Relaxed structures from a DFT study of Ge on Si's site next to interstitial Si in Si (Fd-3m)

They can include metastable forms, forms that only their symmetry keeps from distorting, and reference structures, such as a clean host or a free molecule. Many lattices were held, and may come from another functional. Learned potentials proposed many of the starting structures, and made any amorphous part.

A supercell with the defect (1 Ge and 64 Si atoms, charge +2), relaxed in r2SCAN:
65
Lattice="10.8884 0 0 0 0 10.8885 0 -10.8885 0" pbc="T T T"
Si 6.063 -10.263 0.742
Si 0.689 -10.214 0.685
Si 3.401 -7.485 0.683
Si 8.845 -7.489 0.733
Si 6.11 -4.756 0.693
Si 0.733 -4.711 0.747
Si 3.397 -2.044 0.687
Si 8.843 -2.029 0.691
Si 4.758 -3.396 2.046
Si 2.046 -0.68 2.043
Si 10.228 -8.86 2.051
Si 4.746 -8.832 2.059
Si 2.058 -6.124 2.056
Si 7.472 -6.103 2.051
Si 10.203 -3.385 2.052
Si 7.494 -0.689 2.064
Si 3.399 -10.212 3.407
Si 8.845 -10.204 3.402
Si 0.682 -7.485 3.402
Si 6.121 -7.483 3.403
Si 3.402 -4.755 3.401
Si 8.845 -4.759 3.402
Si 0.685 -2.041 3.399
Si 6.116 -2.043 3.408
Si 7.472 -8.857 4.746
Si 4.748 -6.122 4.746
Si 10.208 -0.687 4.739
Si 2.053 -8.833 4.752
Si 10.224 -6.105 4.751
Si 2.052 -3.392 4.752
Si 7.497 -3.39 4.752
Si 4.763 -0.678 4.761
Si 0.735 -10.273 6.07
Si 6.121 -10.211 6.117
Si 3.402 -7.484 6.121
Si 8.847 -7.49 6.075
Si 0.696 -4.755 6.106
Si 6.057 -4.709 6.071
Si 3.405 -2.04 6.117
Si 8.846 -2.03 6.111
Si 10.26 -8.904 7.432
Si 7.416 -6.092 7.421
Si 10.259 -3.357 7.433
Si 4.753 -8.858 7.465
Si 2.051 -6.105 7.468
Si 4.751 -3.384 7.488
Si 2.066 -0.687 7.484
Si 7.475 -0.687 7.468
Si 8.85 -10.256 8.845
Si 3.403 -10.204 8.846
Si 0.729 -7.492 8.846
Si 6.07 -7.486 8.847
Si 8.85 -7.472 8.843
Si 3.401 -4.758 8.846
Ge 8.849 -4.678 8.846
Si 0.693 -2.03 8.845
Si 6.113 -2.028 8.849
Si 2.057 -8.861 10.221
Si 4.751 -6.103 10.22
Si 2.051 -3.391 10.195
Si 4.74 -0.688 10.199
Si 10.227 -0.689 10.219
Si 7.422 -8.911 10.27
Si 10.273 -6.094 10.279
Si 7.441 -3.356 10.252

A supercell with the defect (1 Ge and 64 Si atoms, charge +2), relaxed in HSE06:
65
Lattice="10.8884 0 0 0 0 10.8885 0 -10.8885 0" pbc="T T T"
Si 6.06 -10.267 0.745
Si 0.688 -10.214 0.685
Si 3.401 -7.486 0.682
Si 8.845 -7.49 0.732
Si 6.109 -4.756 0.693
Si 3.397 -2.044 0.687
Si 8.843 -2.029 0.691
Si 0.738 -4.707 0.753
Si 4.758 -3.395 2.045
Si 2.046 -0.68 2.042
Si 10.228 -8.86 2.05
Si 4.746 -8.832 2.059
Si 2.06 -6.126 2.058
Si 7.473 -6.103 2.05
Si 10.202 -3.384 2.054
Si 7.495 -0.689 2.063
Si 3.398 -10.212 3.407
Si 8.845 -10.204 3.401
Si 0.681 -7.486 3.403
Si 6.121 -7.483 3.402
Si 3.401 -4.755 3.401
Si 8.844 -4.759 3.402
Si 0.685 -2.04 3.4
Si 6.117 -2.043 3.407
Si 7.472 -8.858 4.746
Si 4.747 -6.123 4.744
Si 10.207 -0.687 4.738
Si 2.053 -8.833 4.751
Si 10.224 -6.105 4.751
Si 2.051 -3.392 4.752
Si 7.497 -3.389 4.751
Si 4.763 -0.678 4.76
Si 0.736 -10.276 6.068
Si 6.121 -10.211 6.117
Si 3.402 -7.484 6.122
Si 8.846 -7.491 6.075
Si 0.697 -4.756 6.106
Si 6.052 -4.706 6.067
Si 3.405 -2.04 6.117
Si 8.846 -2.03 6.112
Si 10.265 -8.908 7.428
Si 7.408 -6.088 7.413
Si 10.26 -3.357 7.432
Si 4.754 -8.858 7.465
Si 2.052 -6.105 7.468
Si 4.75 -3.383 7.489
Si 2.066 -0.688 7.485
Si 7.475 -0.686 7.467
Si 8.849 -10.255 8.846
Si 3.403 -10.204 8.847
Si 0.73 -7.492 8.847
Si 6.071 -7.488 8.848
Si 8.85 -7.467 8.844
Si 3.401 -4.759 8.847
Ge 8.849 -4.679 8.845
Si 0.693 -2.031 8.846
Si 6.113 -2.028 8.849
Si 2.057 -8.861 10.222
Si 4.752 -6.103 10.219
Si 2.052 -3.39 10.196
Si 4.741 -0.688 10.198
Si 10.227 -0.689 10.219
Si 7.417 -8.917 10.275
Si 10.281 -6.089 10.286
Si 7.44 -3.356 10.252

A supercell with the defect (1 Ge and 64 Si atoms, charge +2), relaxed in PBEsol:
65
Lattice="10.8884 0 0 0 0 10.8885 0 -10.8885 0" pbc="T T T"
Si 6.057 -10.271 0.748
Si 0.689 -10.215 0.684
Si 3.401 -7.486 0.681
Si 8.845 -7.488 0.729
Si 6.11 -4.757 0.693
Si 3.396 -2.045 0.688
Si 8.843 -2.029 0.689
Si 0.74 -4.706 0.756
Si 10.228 -8.859 2.048
Si 7.473 -6.104 2.05
Si 4.759 -3.396 2.045
Si 2.046 -0.68 2.042
Si 4.744 -8.831 2.061
Si 2.061 -6.128 2.06
Si 10.202 -3.384 2.054
Si 7.497 -0.692 2.066
Si 3.397 -10.213 3.408
Si 8.844 -10.201 3.401
Si 0.679 -7.486 3.403
Si 6.122 -7.483 3.403
Si 3.402 -4.753 3.401
Si 8.844 -4.76 3.402
Si 0.685 -2.04 3.398
Si 6.115 -2.044 3.408
Si 7.472 -8.856 4.748
Si 4.746 -6.123 4.743
Si 10.206 -0.688 4.736
Si 2.053 -8.831 4.752
Si 10.222 -6.106 4.753
Si 2.051 -3.391 4.751
Si 7.499 -3.389 4.752
Si 4.764 -0.678 4.76
Si 0.74 -10.281 6.065
Si 6.122 -10.211 6.117
Si 3.403 -7.483 6.123
Si 8.847 -7.491 6.083
Si 0.697 -4.756 6.105
Si 6.05 -4.705 6.066
Si 3.405 -2.04 6.115
Si 8.847 -2.029 6.113
Si 10.267 -8.912 7.426
Si 7.409 -6.085 7.417
Si 10.26 -3.358 7.431
Si 4.756 -8.856 7.465
Si 2.05 -6.106 7.469
Si 4.749 -3.381 7.489
Si 2.069 -0.69 7.485
Si 7.476 -0.685 7.468
Si 3.403 -10.201 8.845
Si 8.851 -10.25 8.845
Si 0.723 -7.491 8.847
Si 6.075 -7.486 8.848
Si 8.854 -7.469 8.84
Si 3.401 -4.76 8.846
Ge 8.85 -4.68 8.846
Si 0.692 -2.03 8.845
Si 6.114 -2.027 8.849
Si 2.056 -8.859 10.22
Si 4.751 -6.104 10.219
Si 2.052 -3.39 10.193
Si 4.737 -0.689 10.196
Si 10.226 -0.688 10.218
Si 7.415 -8.918 10.277
Si 10.279 -6.087 10.287
Si 7.44 -3.357 10.251

A supercell with the defect (1 Ge and 64 Si atoms, charge +2), relaxed in RPBE:
65
Lattice="10.8884 0 0 0 0 10.8885 0 -10.8885 0" pbc="T T T"
Si 6.058 -10.27 0.747
Si 0.688 -10.215 0.685
Si 3.401 -7.486 0.681
Si 8.845 -7.49 0.729
Si 6.108 -4.758 0.694
Si 3.397 -2.044 0.686
Si 8.843 -2.028 0.69
Si 0.74 -4.706 0.756
Si 10.228 -8.86 2.049
Si 7.473 -6.105 2.05
Si 4.758 -3.396 2.046
Si 2.046 -0.681 2.042
Si 4.744 -8.832 2.06
Si 2.061 -6.127 2.059
Si 10.201 -3.384 2.054
Si 7.496 -0.691 2.066
Si 3.398 -10.213 3.407
Si 8.845 -10.201 3.401
Si 0.68 -7.486 3.403
Si 6.122 -7.483 3.403
Si 3.402 -4.753 3.401
Si 8.845 -4.761 3.402
Si 0.685 -2.04 3.398
Si 6.116 -2.044 3.408
Si 7.472 -8.857 4.748
Si 4.746 -6.123 4.744
Si 10.207 -0.686 4.735
Si 2.053 -8.832 4.751
Si 10.223 -6.107 4.753
Si 2.051 -3.391 4.751
Si 7.498 -3.39 4.752
Si 4.764 -0.678 4.76
Si 0.739 -10.279 6.065
Si 6.122 -10.211 6.117
Si 3.403 -7.484 6.123
Si 8.847 -7.492 6.081
Si 0.699 -4.757 6.104
Si 6.051 -4.705 6.066
Si 3.406 -2.04 6.116
Si 8.847 -2.027 6.11
Si 10.267 -8.912 7.427
Si 7.405 -6.09 7.412
Si 10.264 -3.354 7.427
Si 4.755 -8.857 7.466
Si 2.05 -6.107 7.47
Si 4.749 -3.383 7.49
Si 2.068 -0.689 7.485
Si 7.477 -0.685 7.468
Si 3.402 -10.201 8.845
Si 8.85 -10.25 8.846
Si 0.724 -7.492 8.846
Si 6.075 -7.488 8.849
Si 8.852 -7.468 8.842
Si 3.401 -4.76 8.846
Ge 8.849 -4.675 8.845
Si 0.694 -2.029 8.845
Si 6.112 -2.026 8.848
Si 2.055 -8.86 10.22
Si 4.751 -6.105 10.219
Si 2.052 -3.391 10.194
Si 4.738 -0.687 10.196
Si 10.226 -0.689 10.218
Si 7.416 -8.918 10.277
Si 10.282 -6.09 10.29
Si 7.434 -3.353 10.256
